Relaxed crystal structures

Au2TiTe6 (P-31m), relaxed in r2SCAN+D4:
{"group": "P-31m", "cell": {"a": 7.111, "c": 5.477}, "sites": [["Ti", "1a", 0, 0, 0], ["Au", "2c", "1/3", "2/3", 0], ["Te", "6k", 0.3207, 0, 0.2808]]}

Rh2TiTe6 (P-31m), relaxed in r2SCAN+D4:
{"group": "P-31m", "cell": {"a": 6.652, "c": 6.118}, "sites": [["Ti", "1a", 0, 0, 0], ["Rh", "2c", "1/3", "2/3", 0], ["Te", "6k", 0.3424, 0, 0.2491]]}

Rh2TiTe6 (P-3m1), relaxed in r2SCAN+D4:
{"group": "P-3m1", "cell": {"a": 3.885, "c": 17.51}, "sites": [["Ti", "1a", 0, 0, 0], ["Rh", "2c", 0, 0, 0.3438], ["Te", "2d", "1/3", "2/3", 0.094], ["Te", "2d", "1/3", "2/3", 0.4238], ["Te", "2d", "1/3", "2/3", 0.7354]]}

TiGe4Te5 (Cm), relaxed in r2SCAN+D4:
{"group": "Cm", "cell": {"a": 7.698, "b": 4.167, "c": 17.227, "beta": 96.69}, "sites": [["Ti", "2a", 0, 0, 0], ["Ge", "2a", 0.1352, 0, 0.5973], ["Ge", "2a", 0.3322, 0, 0.1985], ["Ge", "2a", 0.5464, 0, 0.7973], ["Ge", "2a", 0.7302, 0, 0.3965], ["Te", "2a", 0.079, 0, 0.2991], ["Te", "2a", 0.3199, 0, 0.9104], ["Te", "2a", 0.483, 0, 0.5013], ["Te", "2a", 0.7166, 0, 0.0926], ["Te", "2a", 0.8898, 0, 0.7037]]}

Au2TiTe6 (P-3m1), relaxed in r2SCAN+D4:
{"group": "P-3m1", "cell": {"a": 4.03, "c": 17.512}, "sites": [["Ti", "1a", 0, 0, 0], ["Au", "2c", 0, 0, 0.3443], ["Te", "2d", "1/3", "2/3", 0.0904], ["Te", "2d", "1/3", "2/3", 0.4365], ["Te", "2d", "1/3", "2/3", 0.7396]]}

Ti3Te7 (Pmmn), relaxed in r2SCAN+D4:
{"group": "Pmmn", "origin": 2, "cell": {"a": 3.786, "b": 15.26, "c": 9.89}, "sites": [["Ti", "2a", 0.25, 0.25, 0.5817], ["Ti", "4e", 0.25, 0.9301, 0.1171], ["Te", "2b", 0.25, 0.75, 0.2009], ["Te", "4e", 0.25, 0.0606, 0.6821], ["Te", "4e", 0.25, 0.1079, 0.0792], ["Te", "4e", 0.25, 0.8389, 0.5843]]}

Rh2TiTe7 (Pmmn), relaxed in r2SCAN+D4:
{"group": "Pmmn", "origin": 2, "cell": {"a": 3.84, "b": 14.659, "c": 9.379}, "sites": [["Ti", "2a", 0.25, 0.25, 0.5322], ["Rh", "4e", 0.25, 0.9204, 0.1396], ["Te", "2b", 0.25, 0.75, 0.2399], ["Te", "4e", 0.25, 0.0676, 0.664], ["Te", "4e", 0.25, 0.0914, 0.0517], ["Te", "4e", 0.25, 0.8452, 0.6347]]}

AuTiTe4 (P21/m), relaxed in r2SCAN+D4:
{"group": "P2_1/m", "cell": {"a": 13.888, "b": 3.983, "c": 5.909, "beta": 90.62}, "sites": [["Ti", "2e", 0.1135, 0.25, -0.0123], ["Au", "2e", 0.626, 0.25, 0.0186], ["Te", "2e", 0.2828, 0.25, 0.2301], ["Te", "2e", 0.9503, 0.25, 0.7257], ["Te", "2e", 0.798, 0.25, 0.2733], ["Te", "2e", 0.466, 0.25, 0.7208]]}

Cu2TiTe4 (P-3m1), relaxed in r2SCAN+D4:
{"group": "P-3m1", "cell": {"a": 3.831, "c": 14.039}, "sites": [["Ti", "1a", 0, 0, 0], ["Cu", "2d", "1/3", "2/3", 0.4535], ["Te", "2d", "1/3", "2/3", 0.1196], ["Te", "2d", "1/3", "2/3", 0.639]]}

Cu2TiTe4 (P-3m1), relaxed in vdW-DF-cx:
{"group": "P-3m1", "cell": {"a": 3.781, "c": 13.698}, "sites": [["Ti", "1a", 0, 0, 0], ["Cu", "2d", "1/3", "2/3", 0.4533], ["Te", "2d", "1/3", "2/3", 0.1242], ["Te", "2d", "1/3", "2/3", 0.646]]}

TiAsTe4 (Cmc21), relaxed in r2SCAN+D4:
{"group": "Cmc2_1", "cell": {"a": 3.876, "b": 16.165, "c": 10.916}, "sites": [["Ti", "4a", 0, 0.3469, 0.2256], ["As", "4a", 0, 0.2318, 0.0385], ["Te", "4a", 0.5, 0.4703, 0.2755], ["Te", "4a", 0.5, 0.3893, 0.0416], ["Te", "4a", 0.5, 0.2244, 0.3009], ["Te", "4a", 0, 0.3808, 0.4951]]}

TiAsTe4 (Cm), relaxed in r2SCAN+D4:
{"group": "Cm", "cell": {"a": 15.198, "b": 3.86, "c": 11.87, "beta": 105.85}, "sites": [["Ti", "2a", 0.3469, 0, 0.2256], ["As", "2a", 0.2009, 0, 0.0304], ["Te", "2a", 0.9931, 0, 0.2813], ["Te", "2a", 0.872, 0, 0.0562], ["Te", "2a", 0.7291, 0, 0.2819], ["Te", "2a", 0.4085, 0, 0.4895], ["Ti", "2a", 0.5686, 0, 0.7092], ["As", "2a", 0.7995, 0, 0.5302], ["Te", "2a", -0.0543, 0, 0.7564], ["Te", "2a", 0.1108, 0, 0.5463], ["Te", "2a", 0.21, 0, 0.8052], ["Te", "2a", 0.574, 0, 0.9637]]}

TiSbTe4 (Cm), relaxed in r2SCAN+D4:
{"group": "Cm", "cell": {"a": 15.739, "b": 3.928, "c": 11.833, "beta": 103.27}, "sites": [["Ti", "2a", 0.3469, 0, 0.2256], ["Sb", "2a", 0.1967, 0, 0.0282], ["Te", "2a", 0.9863, 0, 0.2745], ["Te", "2a", 0.869, 0, 0.0534], ["Te", "2a", 0.7305, 0, 0.2811], ["Te", "2a", 0.4029, 0, 0.4841], ["Ti", "2a", 0.5623, 0, 0.6981], ["Sb", "2a", 0.7896, 0, 0.543], ["Te", "2a", 0.9468, 0, 0.7539], ["Te", "2a", 0.097, 0, 0.5304], ["Te", "2a", 0.1997, 0, 0.7853], ["Te", "2a", 0.5645, 0, 0.956]]}

TiAsTe4 (Cm), relaxed in vdW-DF-cx:
{"group": "Cm", "cell": {"a": 13.803, "b": 3.825, "c": 13.305, "beta": 115.43}, "sites": [["Ti", "2a", 0.3469, 0, 0.2256], ["As", "2a", 0.1873, 0, 0.0196], ["Te", "2a", 1.0134, 0, 0.3255], ["Te", "2a", 0.8904, 0, 0.0868], ["Te", "2a", 0.6991, 0, 0.2315], ["Te", "2a", 0.3904, 0, 0.4691], ["Ti", "2a", 0.5545, 0, 0.7053], ["As", "2a", 0.7532, 0, 0.4667], ["Te", "2a", 0.9011, 0, 0.7045], ["Te", "2a", 0.1185, 0, 0.5813], ["Te", "2a", 0.2168, 0, 0.8324], ["Te", "2a", 0.5367, 0, 0.9201]]}
